Relaxed surfaces of BaHf4N6 (Cmmm)

Miller indices refer to the conventional cell with roughly a = 10.9 Å, b = 5.8 Å, c = 5.8 Å. A slab's termination, or an adsorbate's site, needn't be the most stable one. Unless it was free, the lattice is the bulk crystal's, which may come from another functional.

A (011) slab (6 Ba, 24 Hf and 36 N atoms), relaxed in r2SCAN:
66
Lattice="8.1756 0 0 0 10.9094 0 0 0 26.0484" pbc="T T F"
Ba 6.326 5.455 7.839
N 8.125 2.76 7.917
N 8.125 8.15 7.917
Hf 6.163 1.919 8.037
Hf 1.98 1.971 8.019
N 4.101 2.578 7.961
N 4.101 8.332 7.961
Hf 1.98 8.938 8.019
Hf 6.163 8.991 8.037
N 2.058 0 8.145
N 6.072 0 8.224
N 4.218 5.455 9.699
Hf 8.154 3.438 9.94
Hf 4.099 3.476 9.871
N 8.096 5.455 9.851
Hf 4.099 7.434 9.871
Hf 8.154 7.472 9.94
Ba 4.059 0 9.98
N 2.035 2.699 9.958
N 6.117 2.678 9.953
N 2.035 8.21 9.958
N 6.117 8.232 9.953
Hf 2.026 1.962 12.019
Hf 6.114 2.004 12.032
N 0 2.725 12.022
N 4.058 2.74 11.968
Ba 2.059 5.455 11.976
N 0 8.184 12.022
N 4.058 8.169 11.968
Hf 2.026 8.947 12.019
Hf 6.114 8.906 12.032
N 1.965 0 12.119
N 6.147 0 12.106
N 0.05 5.455 13.93
N 4.044 5.455 13.943
N 2.015 2.73 14.026
Hf 4.077 3.451 14.016
Hf 8.165 3.493 14.029
Hf 8.165 7.417 14.029
Hf 4.077 7.458 14.016
N 2.015 8.18 14.026
Ba 8.132 0 14.072
N 6.133 2.715 14.08
N 6.133 8.195 14.08
Hf 2.036 2.017 16.108
N 4.074 2.777 16.095
N 8.155 2.756 16.091
Ba 6.132 5.455 16.068
N 4.074 8.133 16.095
N 8.155 8.154 16.091
Hf 2.036 8.892 16.108
N 2.095 0 16.197
Hf 6.092 1.979 16.177
Hf 6.092 8.93 16.177
N 5.972 0 16.349
N 4.119 5.455 17.825
N 8.133 5.455 17.903
Hf 0.035 3.483 18.03
Hf 4.028 3.536 18.012
Hf 0.035 7.426 18.03
Hf 4.028 7.373 18.012
N 2.066 2.695 18.132
N 6.09 2.877 18.087
N 6.09 8.032 18.087
N 2.066 8.214 18.132
Ba 3.864 0 18.21

A (111) slab (6 Ba, 24 Hf and 36 N atoms), relaxed in r2SCAN:
66
Lattice="8.1756 0 0 -4.0796 11.6501 0 0 0 27.2837" pbc="T T F"
Ba -0.062 0.178 8.033
N 0.003 3.146 8.815
N -2.051 9.053 8.92
N 2.09 9.138 8.854
N 4.096 3.216 8.969
Hf 2.053 2.67 9.185
Hf 6.133 2.695 9.244
Hf 0.057 8.441 9.187
Hf 4.073 8.41 9.219
N 1.987 0.71 9.629
N 6.183 0.725 9.735
N -0.058 6.623 9.945
N 4.212 6.637 9.99
Hf -2.024 10.516 10.439
Hf 0.045 4.707 10.479
Hf 4.06 4.744 10.475
Hf 2.056 10.485 10.495
N 2.05 3.915 10.802
N 6.145 4.027 10.79
N 0.007 9.775 10.783
N 4.115 9.801 10.763
Ba 4.056 1.446 11.714
Ba -2.007 7.27 11.719
N -2.006 10.539 12.649
N 0.003 4.739 12.672
N 4.107 4.685 12.655
N 2.045 10.543 12.692
Hf 4.108 9.87 12.944
Hf 2.052 4.025 12.962
Hf 6.142 3.997 12.951
Hf 0.023 9.817 12.97
N 2.074 2.127 13.611
N 6.097 2.125 13.556
N 0.064 8.003 13.728
N 4.087 8.001 13.673
Hf 2.052 0.258 14.34
Hf 6.137 0.311 14.314
Hf 0.019 6.131 14.333
Hf 4.108 6.103 14.322
N 2.053 5.443 14.628
N 6.157 5.389 14.612
N 0.036 11.235 14.592
N 4.087 11.239 14.635
Ba -0.008 2.858 15.564
Ba 2.104 8.682 15.569
N 2.046 0.327 16.521
N 6.153 0.353 16.5
N 0.015 6.101 16.494
N 4.111 6.213 16.482
Hf 2.101 5.384 16.809
Hf 6.116 5.421 16.804
Hf 0.025 11.293 16.788
Hf 4.105 11.262 16.845
N 1.948 3.491 17.293
N 6.219 3.505 17.339
N -0.023 9.403 17.548
N 4.174 9.418 17.654
Hf 0.028 7.433 18.04
Hf 2.088 1.718 18.064
Hf 6.103 1.687 18.097
Hf 4.108 7.458 18.099
N 2.064 6.912 18.315
N 4.071 0.99 18.43
N 0.036 1.075 18.364
N -2.018 6.982 18.469
Ba -1.953 9.95 19.251

A (311) slab (4 Ba, 16 Hf and 24 N atoms), relaxed in r2SCAN with the first 16 atoms held:
44
Lattice="8.1756 0 0 -2.0315 8.2068 0 0 0 26.6679" pbc="T T F"
Hf 2.04 4.386 11.83
Hf 6.128 4.416 11.864
Ba 0 7.251 11.975
Hf -0.008 1.909 12.121
Hf 4.08 1.879 12.087
N 6.109 2.395 12.645
N 2.05 2.373 12.664
N 2.04 5.724 13.334
N 6.128 5.724 13.334
N 0.002 0.846 14.023
N 4.061 0.868 14.004
Hf 6.119 1.332 14.547
Hf 2.032 1.362 14.581
Ba 4.08 4.197 14.692
Hf 6.128 7.032 14.804
Hf 2.04 7.062 14.838
N 6.06 4.172 8.497
N -0.018 6.92 8.68
N 4.165 7.087 8.651
Ba 5.923 1.722 9.118
Hf 6.207 7.563 9.147
Hf 2.044 7.174 9.217
Hf -0.416 4.971 9.325
Hf 4.469 5.116 9.424
N 2.089 5.346 9.925
N 6.183 5.956 10.372
N 0.007 0.824 10.459
N 4.049 0.473 10.627
N 4.146 3.882 11.217
N -0.049 3.966 11.247
N 4.129 7.482 15.421
N -0.066 7.565 15.451
N 2.062 2.768 16.041
N 6.104 2.417 16.209
N 6.072 5.492 16.296
N 1.991 6.102 16.743
Hf -0.39 6.331 17.244
Hf 4.496 6.476 17.342
Ba 0.187 1.519 17.549
Hf 6.048 3.885 17.521
Hf 2.036 4.274 17.45
N -0.085 4.361 18.017
N 4.098 4.528 17.988
N 6.195 7.276 18.171
